Relaxed structures from a DFT study of antisite disorder in PdAl (P213); long-range order parameter 0.00, where 1 is ordered and 0 random

They can include metastable forms, forms that only their symmetry keeps from distorting, and reference structures, such as a clean host or a free molecule. Many lattices were held, and may come from another functional. Learned potentials proposed many of the starting structures, and made any amorphous part.

A periodic cell (96 Al and 96 Pd atoms), relaxed in PBEsol with the lattice free:
192
Lattice="-0.2245 -10.4814 -10.4325 0.9655 -9.402 9.3557 -14.7361 0.5575 -0.8923" pbc="T T T"
Al -14.841 -9.848 -10.795
Al -11.559 -10.207 -10.096
Pd -7.003 -9.488 -9.095
Al -2.496 -9.931 -9.02
Al -4.954 -10.868 -8.478
Al -13.325 -11.79 -8.051
Al -0.705 -8.183 -8.144
Al -9.014 -8.824 -7.814
Pd -7.078 -12.054 -7.697
Pd -11.493 -9.844 -7.689
Al -13.965 -9.125 -7.575
Al -12.034 -7.242 -7.524
Al -9.634 -11.597 -7.373
Pd -4.315 -8.618 -7.404
Al -2.619 -11.834 -7.246
Al -11.434 -13.982 -6.856
Al -6.569 -9.61 -6.417
Pd -8.91 -13.797 -6.286
Al -2.032 -9.436 -6.217
Al -2.832 -6.757 -6.24
Pd -4.781 -11.401 -5.961
Pd -0.569 -11.584 -5.873
Pd -10.418 -8.13 -5.819
Al 0.2 -15.244 -5.659
Al -3.722 -13.76 -5.712
Al -0.181 -7.025 -5.669
Pd -13.351 -12.761 -5.586
Al -8.097 -7.189 -5.546
Al -5.399 -7.139 -5.486
Pd -13.119 -7.946 -5.402
Pd -6.131 -13.866 -5.258
Pd -12.518 -15.812 -5.225
Al -7.532 -11.929 -5.228
Pd -11.061 -11.006 -5.213
Pd -4.217 -4.832 -5.206
Al -13.672 -10.316 -5.073
Al -9.695 -15.841 -4.737
Al -8.9 -9.694 -4.694
Al -11.42 -5.957 -4.701
Pd -1.521 -13.863 -4.56
Al -13.753 -3.312 -4.624
Pd -3.933 -9.106 -4.544
Pd -8.989 -5.115 -4.526
Pd -11.004 -13.67 -4.37
Pd -14.102 -5.636 -4.435
Al -2.455 -11.358 -4.296
Pd -4.221 -15.515 -3.885
Pd -1.013 -9.277 -3.916
Pd -2.152 -6.59 -3.878
Al -6.454 -4.702 -3.824
Al -6.701 -15.723 -3.597
Pd -8.375 -13.773 -3.484
Al -11.485 -9.064 -3.527
Al -5.039 -11.336 -3.431
Al -6.834 -8.415 -3.405
Al -12.603 -11.982 -3.306
Pd -9.497 -7.523 -3.313
Al -9.853 -11.76 -3.05
Pd -4.855 -6.878 -3.082
Pd -10.41 -17.664 -2.905
Al 0.346 -14.823 -2.896
Pd -7.479 -10.987 -2.932
Pd -8.32 -2.788 -2.937
Al -3.158 -13.486 -2.759
Pd -13.856 -9.345 -2.78
Al -3.708 -4.602 -2.792
Al -11.864 -15.524 -2.681
Pd -12.454 -6.879 -2.587
Pd -5.359 -2.556 -2.489
Al -5.406 -18.137 -2.439
Pd -1.936 -15.892 -2.387
Pd -5.764 -13.607 -2.43
Al -11.823 -2.411 -2.369
Pd -0.525 -12.352 -2.335
Al -2.87 -8.396 -2.306
Pd -10.691 -4.707 -2.282
Al -14.622 -1.899 -2.339
Al -1.256 -18.416 -2.246
Pd -13.478 -4.207 -2.06
Al -9.109 -15.662 -2.025
Al -1.069 -5.045 -2.028
Pd -2.933 -10.92 -1.934
Al -8.325 -5.166 -1.937
Pd -2.369 -2.559 -1.875
Pd -5.284 -9.375 -1.772
Al -9.006 -9.38 -1.682
Pd -10.717 -13.608 -1.586
Pd -0.628 -7.55 -1.517
Al -8.036 -18.685 -1.382
Pd -13.478 -13.313 -1.45
Pd -11.618 -10.739 -1.402
Al -4.283 -15.626 -1.289
Pd -5.894 -5.126 -1.333
Pd -7.663 -7.376 -1.179
Pd -6.777 -16.416 -1.07
Pd -3.447 -18.456 -0.969
Pd 0.473 -16.523 -1.027
Al -10.305 -6.898 -1.044
Al -14.195 -11.063 -0.876
Al -6.36 -11.674 -0.837
Al -9.685 -2.881 -0.829
Pd -7.984 -13.817 -0.725
Al -12.686 -8.531 -0.729
Pd -3.018 -5.848 -0.733
Pd -12.211 -17.51 -0.596
Al -1.381 -13.993 -0.554
Pd -3.896 -13.146 -0.476
Pd -9.028 -11.394 -0.362
Al -4.205 -3.392 -0.265
Al -7.012 -3.177 -0.231
Pd -13.539 -1.669 -0.178
Pd -5.717 -1.085 -0.18
Pd -9.564 -17.16 -0.126
Al -5.453 -7.439 -0.05
Pd -13.601 -6.243 -0.066
Al -1.98 -16.639 0.038
Al -11.612 -4.657 0.042
Al -12.555 -15.014 0.118
Pd -3.185 -8.505 0.158
Al -5.953 -14.267 0.432
Al -11.456 -12.422 0.47
Pd -7.062 -9.457 0.51
Al -9.899 -14.649 0.552
Pd -1.907 -11.731 0.633
Pd -4.513 -10.695 0.569
Pd -0.475 -9.429 0.59
Pd -8.515 -1.177 0.571
Al -10.502 -9.687 0.668
Al -1.766 -2.168 0.652
Al -1.364 -7.045 0.81
Pd -7.716 -5.423 0.892
Al -0.122 -4.567 0.874
Pd -11.351 -7.377 1.095
Pd -4.927 -5.389 1.233
Pd -11.027 -2.12 1.22
Al -5.516 -16.718 1.274
Pd -12.864 -10.308 1.275
Al -8.777 -7.63 1.338
Pd -3.458 -15.164 1.388
Pd -0.282 -15.12 1.48
Pd -7.912 -15.659 1.619
Pd -6.645 -12.11 1.621
Al -14.121 -8.055 1.697
Al -9.085 -3.636 1.744
Pd -13.1 -3.795 1.784
Al -13.722 -12.678 2.027
Al -2.66 -4.93 2.047
Pd -9.282 -12.786 2.056
Al -4.156 -12.695 2.066
Al -2.641 -9.912 2.187
Pd -4.199 -2.831 2.247
Al -8.428 -10.336 2.333
Pd -11.715 -14.225 2.522
Al -1.583 -13.26 2.544
Al -3.79 -7.476 2.519
Al -5.567 -9.92 2.627
Pd -6.415 -7.541 2.561
Al -12.526 -6.046 2.78
Al -6.487 -4.124 2.756
Al -11.173 -11.343 2.902
Pd -0.98 -3.34 2.919
Pd -5.812 -14.54 2.999
Pd -0.55 -6.356 3.108
Pd -9.879 -5.905 3.118
Pd -10.409 -8.942 3.154
Pd -0.678 -10.879 3.304
Al -7.563 -12.364 3.92
Pd -4.531 -5.512 3.885
Pd -13.35 -8.237 4.013
Pd -5.087 -11.927 4.21
Al -8.394 -7.869 4.214
Pd -3.745 -9.418 4.416
Pd -7.284 -5.744 4.529
Al -1.37 -8.568 4.625
Pd -10.244 -12.77 4.691
Pd -6.885 -9.821 4.778
Al -2.605 -11.67 4.946
Al -2.213 -5.764 4.917
Pd -0.576 -13.265 4.954
Pd -11.965 -10.37 5.124
Al -9.338 -10.367 5.107
Al -11.077 -7.596 5.096
Al -5.338 -7.54 5.154
Al 0.171 -10.887 5.648
Pd -0.205 -6.856 6.039
Pd -3.003 -7.628 6.533
Pd -7.403 -7.673 6.674
Al -13.181 -7.21 6.769
Al -6.402 -10.103 7.316
Al -3.025 -9.927 7.401
Al -11.621 -9.283 7.359
Pd -9.098 -9.958 7.582

A periodic cell (96 Al and 96 Pd atoms), relaxed in PBEsol with the lattice free:
192
Lattice="4.6 -10.1167 4.1036 12.9806 4.9534 0.6315 -0.0428 6.9849 16.2227" pbc="T T T"
Al 0.708 -0.374 0.762
Pd 9.024 3.374 1.694
Al 11.112 1.956 1.81
Al 3.656 -1.448 1.892
Al 8.553 -1.443 1.988
Pd 7.642 0.916 2.207
Al 2.425 -5.191 2.332
Pd 6.056 -1.551 2.661
Pd 13.032 0.706 2.826
Al 5.148 0.766 2.794
Pd 1.32 -1.566 2.858
Al 2.074 0.915 2.906
Al 5.585 -4.125 2.972
Pd 11.681 3.969 2.998
Pd 13.463 -2.028 3.384
Pd 10.547 -2.615 3.492
Pd 10.098 0.316 3.589
Pd 3.5 -3.225 3.722
Al 8.869 2.505 3.984
Pd 3.825 -6.086 4.119
Pd 6.308 2.567 4.072
Al 8.08 -5.3 4.321
Pd 7.825 -2.794 4.331
Pd 3.593 -0.574 4.425
Al 7.707 -0.188 4.473
Pd 3.54 2.215 4.628
Al 12.122 2.216 4.649
Al 11.995 -0.575 4.898
Pd 14.149 -4.245 5.022
Al 12.371 5.17 5.036
Al 5.81 -7.373 5.087
Al 5.488 -2.179 5.221
Pd 14.301 0.389 5.301
Pd 5.844 -4.722 5.506
Al 12.01 -3.181 5.454
Al 10.998 -6.851 5.585
Al 7.668 4.52 5.584
Pd 9.842 -4.422 5.662
Al 5.389 0.734 5.756
Pd 8.49 -7.441 5.892
Al 1.775 0.884 5.89
Al 14.57 2.882 5.945
Pd 10.231 3.559 5.862
Al 14.601 -1.996 5.988
Pd 9.494 -1.425 6.018
Pd 16.681 -3.587 6.138
Al 10.046 1.023 6.319
Pd 7.621 1.939 6.326
Al 9.848 6.076 6.387
Al 5.314 3.329 6.49
Pd 3.451 -3.427 6.601
Al 3.934 -5.996 6.707
Al 7.673 -3.422 6.733
Al 3.615 -0.955 6.943
Pd 12.454 1.645 7.013
Al 7.445 -0.558 7.249
Al 6.96 -6.193 7.312
Pd 11.95 -4.998 7.309
Pd 11.833 -0.967 7.348
Pd 12.923 4.342 7.334
Al 12.144 6.974 7.411
Al 14.375 -4.819 7.521
Pd 3.642 1.654 7.496
Al 10.491 -3.007 7.817
Al 9.516 -5.571 7.881
Pd 5.673 -2.13 7.871
Pd 14.419 -0.332 7.955
Al 8.339 3.513 8.151
Al 3.281 4.186 8.304
Pd 5.496 -4.704 8.379
Pd 10.517 4.858 8.395
Pd 5.236 -7.613 8.47
Pd 15.559 -2.883 8.525
Al 13.048 -2.719 8.574
Al 1.518 0.055 8.555
Al 14.351 2.2 8.567
Pd 1.046 2.446 8.606
Al 9.714 -0.389 8.741
Pd 10.401 1.991 8.816
Al 5.217 0.112 8.852
Pd 8.406 -2.644 8.995
Pd 7.579 1.247 9.031
Pd 10.094 7.559 9.122
Pd 3.179 -1.733 9.283
Al 5.296 2.675 9.341
Al 5.931 5.21 9.305
Al 12.432 0.469 9.537
Al 16.097 0.26 9.729
Pd 7.946 -5.338 9.81
Al 8.549 5.78 9.768
Pd 12.661 3.36 10.033
Pd 11.314 -1.713 10.197
Pd 3.202 0.968 10.24
Al 11.969 5.896 10.18
Pd 6.688 -1.093 10.411
Al 5.608 -6.061 10.511
Pd 14.19 -1.516 10.488
Al 12.15 8.703 10.481
Pd 4.796 -3.341 10.644
Al 9.894 -3.985 10.744
Pd 7.493 3.613 10.726
Al 10.205 3.728 10.657
Pd 2.855 3.664 10.815
Al 8.975 1.305 11.064
Al 9.093 -1.438 11.247
Pd 14.3 1.341 11.197
Al 7.126 -3.41 11.283
Pd 5.764 1.377 11.43
Al 4.454 -0.898 11.47
Pd 12.239 -3.898 11.642
Pd 7.069 6.281 11.72
Pd 9.879 5.934 11.82
Al 13.983 6.804 11.81
Al 5.247 3.917 11.9
Al 14.617 3.936 11.863
Al 11.902 2.01 12.027
Pd 16.268 -0.65 12.077
Al 13.089 -0.592 12.417
Pd 12.286 4.721 12.595
Pd 10.59 -0.006 12.747
Al 3.471 1.65 12.653
Pd 5.594 -4.945 12.817
Pd 7.719 -0.132 12.815
Al 3.015 5.026 12.935
Pd 13.171 9.051 12.904
Pd 9.712 2.918 12.955
Pd 8.825 -3.092 13.127
Al 7.267 2.391 13.132
Al 11.641 7.082 13.149
Al 16.192 1.652 13.164
Pd 5.715 -2.166 13.284
Al 11.21 -2.277 13.592
Pd 3.115 -1.079 13.644
Al 8.419 5.089 13.65
Pd 13.623 2.536 13.755
Pd 5.562 5.352 13.906
Al 6.44 7.677 13.94
Pd 9.334 7.781 13.914
Al 5.518 0.26 13.982
Al 1.526 2.915 14.081
Pd 14.599 -0.008 14.426
Pd 5.17 2.738 14.411
Al 6.929 -3.977 14.568
Al 13.91 4.942 14.643
Al 9.14 0.849 14.676
Al 12.154 0.7 14.788
Al 11.347 3.494 14.775
Pd 1.11 5.269 14.772
Pd 3.947 -3.837 14.916
Pd 2.997 1.259 15.127
Pd 7.764 -1.41 15.196
Pd 8.144 3.175 15.291
Pd 11.783 5.989 15.432
Al 11.964 8.64 15.376
Al 3.587 5.313 15.46
Al 9.496 9.788 15.537
Al 13.293 -1.885 15.571
Al 9.338 -3.24 15.697
Pd 7.712 6.122 15.719
Al 4.337 -1.434 15.775
Pd 7.341 8.867 15.838
Pd 10.706 -0.983 15.879
Al 14.605 2.132 15.944
Al 6.281 1.666 16.44
Al 6.1 4.465 16.386
Pd 11.482 11.029 16.4
Pd 5.135 7.033 16.552
Pd 6.012 -3.183 16.665
Pd 9.802 7.442 16.678
Al 15.134 -0.395 16.916
Al 1.575 3.997 16.886
Pd 10.183 4.12 16.865
Pd 8.567 0.627 17.024
Pd 3.992 3.159 17.04
Al 13.748 6.365 16.973
Al 6.639 -0.929 17.297
Pd 14.905 4.187 17.278
Pd 4.326 0.372 17.496
Al 11.969 0.22 17.795
Al 12.405 3.394 17.826
Pd 8.472 -2.549 17.922
Pd 7.694 3.106 18.013
Al 11.34 6.018 18.043
Al 16.753 1.367 18.19
Pd 14.22 1.736 18.367
Al 9.942 2.174 18.484
Pd 6.506 0.584 19.149
Pd 5.19 -1.933 19.17
Pd 9.48 -0.153 19.509
Al 15.766 3.737 19.7
Pd 11.88 1.664 19.941
Al 7.637 -1.86 20.146

A periodic cell (96 Al and 96 Pd atoms), relaxed in PBEsol with the lattice free:
192
Lattice="-0.521 -9.9956 -9.5932 -0.0095 -10.4815 10.0797 -14.3976 -5.5175 -0.262" pbc="T T T"
Pd -1.349 -9.645 -8.408
Pd -5.964 -12.386 -8.097
Pd -10.157 -12.266 -7.759
Pd -1.222 -12.324 -7.606
Pd -13.695 -13.838 -7.45
Al -11.479 -14.711 -7.161
Al -3.217 -10.698 -6.989
Al -7.989 -13.334 -6.868
Pd -9.178 -15.502 -6.733
Al -8.277 -10.343 -6.687
Al -14.213 -16.055 -6.372
Pd -3.891 -12.974 -6.321
Al -12.311 -12.22 -6.01
Pd -0.472 -6.311 -5.869
Al -14.375 -19.038 -5.834
Pd -5.842 -10.804 -5.767
Pd -1.703 -8.905 -5.758
Al -6.471 -8.339 -5.592
Al -3.034 -6.838 -5.574
Al -6.721 -16.659 -5.528
Pd -10.441 -10.662 -5.432
Pd -11.656 -18.916 -5.216
Pd -10.148 -13.396 -5.208
Pd -6.333 -13.422 -4.987
Pd -1.888 -11.618 -4.986
Al -11.396 -16.387 -4.842
Pd -12.991 -14.415 -4.679
Al -3.915 -9.521 -4.65
Pd -2.376 -14.437 -4.6
Pd -9.038 -17.21 -4.548
Al -8.229 -11.804 -4.453
Pd -13.011 -10.108 -4.364
Al -4.798 -15.197 -4.336
Pd -8.32 -9.325 -4.185
Pd -13.711 -17.203 -4.14
Al -8.349 -14.822 -4.104
Al -10.828 -8.77 -3.913
Al -4.064 -12.317 -3.845
Al -14.165 -12.246 -3.816
Pd -14.377 -19.999 -3.498
Pd -9.431 -19.626 -3.449
Al -1.032 -9.761 -3.446
Pd -5.005 -7.552 -3.423
Pd -2.154 -7.414 -3.298
Al -11.243 -12.258 -3.162
Al -11.805 -20.188 -3.045
Al -2.979 -16.424 -3.01
Pd -10.664 -14.914 -2.975
Pd -6.129 -11.074 -2.998
Al -7.197 -17.889 -2.894
Al -7.461 -7.501 -2.89
Pd -12.749 -7.622 -2.655
Pd -11.446 -17.605 -2.541
Al -6.343 -13.644 -2.405
Pd -1.707 -12.341 -2.383
Al -0.291 -3.653 -2.378
Pd -3.448 -10.071 -2.332
Al -13.077 -15.625 -2.216
Pd -8.65 -12.451 -2.158
Al -0.509 -16.904 -2.052
Pd -3.752 -14.184 -2.13
Al -4.561 -18.739 -1.854
Pd -5.446 -16.333 -1.898
Al -3.005 -3.986 -1.907
Al -13.652 -18.372 -1.817
Pd -13.221 -13.22 -1.744
Al -8.124 -10.078 -1.744
Pd -9.744 -8.207 -1.715
Pd -8.209 -15.198 -1.593
Al -8.498 -20.59 -1.389
Pd -12.843 -10.476 -1.439
Pd -8.379 -5.589 -1.427
Pd -9.081 -17.748 -1.281
Al -5.709 -6.285 -1.333
Al -5.644 -9.238 -1.248
Al -3.464 -7.707 -1.169
Al -1.074 -6.31 -1.222
Pd -13.207 -21.171 -1.141
Al -1.419 -14.399 -1.01
Al -4.285 -12.047 -0.974
Pd -1.31 -8.923 -0.953
Pd -10.602 -13.49 -0.724
Al -10.395 -10.941 -0.726
Pd -10.77 -19.761 -0.632
Pd -6.757 -18.937 -0.601
Al -10.755 -16.048 -0.582
Al -5.552 -3.736 -0.56
Al -0.992 -1.474 -0.573
Pd -2.594 -16.494 -0.546
Al -6.096 -21.499 -0.441
Al -11.758 -8.43 -0.388
Pd -6.603 -11.471 -0.187
Al -1.561 -11.277 -0.164
Al -10.772 -22.184 -0.107
Al -2.416 -18.985 -0.144
Pd -5.602 -14.191 -0.09
Pd -1.217 -4.092 -0.141
Al -7.885 -7.635 -0.027
Al -6.868 -16.456 0.12
Pd -13.385 -16.931 0.187
Pd -3.675 -5.515 0.199
Pd -12.047 -24.37 0.336
Al -8.176 -13.512 0.346
Al -14.484 -23.233 0.434
Al -13.948 -14.54 0.461
Pd -3.858 -9.967 0.484
Pd -10.305 -6.366 0.505
Al -12.918 -5.939 0.475
Al -8.918 -4.228 0.49
Pd -4.627 -17.996 0.618
Al -12.396 -12.322 0.57
Pd -3.977 -20.793 0.679
Al -12.898 -19.393 0.674
Al -3.101 -2.773 0.735
Pd -2.921 -13.28 0.864
Pd -8.782 -9.828 0.887
Pd -6.625 -5.47 0.878
Al -8.205 -22.067 0.963
Al -8.761 -18.752 1.014
Al -13.556 -9.85 1.004
Pd -0.57 -6.609 1.216
Pd -9.031 -15.813 1.258
Pd -0.695 -15.152 1.307
Al -4.938 -7.504 1.319
Pd -11.044 -17.768 1.429
Pd -11.7 -14.728 1.445
Pd -12.654 -21.881 1.552
Al -4.203 -15.77 1.553
Al -2.174 -8.499 1.64
Pd -10.071 -12.289 1.66
Pd -6.591 -20.252 1.759
Al -5.718 -12.664 1.866
Al -6.205 -10.078 1.892
Pd -12.282 -7.839 2.014
Pd -2.25 -17.438 2.097
Al -0.724 -12.646 2.087
Al -10.997 -10.083 2.145
Al -10.802 -20.184 2.25
Pd -6.898 -17.689 2.233
Pd -6.71 -14.876 2.346
Pd -7.3 -7.912 2.326
Al -4.878 -4.713 2.435
Al -1.667 -4.648 2.426
Al -9.798 -7.71 2.505
Al -3.254 -11.493 2.723
Al -12.861 -16.441 2.781
Pd -12.823 -11.501 2.915
Pd -14.265 -14.112 2.97
Pd -4.39 -19.031 3.099
Pd -4.163 -9.151 3.101
Pd -3.164 -6.469 3.092
Al -13.568 -20.328 3.202
Al -8.835 -13.798 3.156
Al -2.017 -14.984 3.337
Pd -4.196 -13.974 3.339
Al -8.649 -9.873 3.52
Pd -9.232 -18.538 3.61
Pd -10.427 -15.869 3.738
Al -11.572 -13.637 3.676
Pd -11.988 -18.508 3.992
Pd -5.331 -16.514 4.15
Al -7.961 -16.339 4.116
Al -0.991 -10.83 4.084
Pd -5.364 -11.653 4.235
Pd -9.993 -11.732 4.36
Al -2.097 -8.403 4.46
Pd -6.532 -9.283 4.572
Al -0.349 -6.357 4.634
Al -6.312 -13.964 4.699
Al -14.34 -18.538 4.955
Al -3.149 -12.994 5.406
Al -7.648 -11.686 5.442
Pd -4.339 -7.764 5.427
Al -13.742 -14.497 5.465
Pd -3.123 -10.487 5.479
Al -11.989 -16.481 5.611
Pd -12.452 -12.315 5.615
Al -9.432 -14.427 5.828
Pd -1.809 -15.114 5.956
Pd -9.52 -16.909 6.157
Al -4.336 -15.574 6.152
Pd -6.855 -15.582 6.479
Pd -5.655 -10.554 6.817
Al -0.789 -11.184 6.851
Pd -1.538 -8.738 7.003
Pd -9.714 -12.239 7.056
Pd -5.149 -13.329 7.197
Al -11.794 -13.682 7.559
Al -3.297 -11.531 7.812
Al -7.75 -13.585 7.936
Al -11.014 -16.288 8.226
Pd -13.747 -15.436 8.305
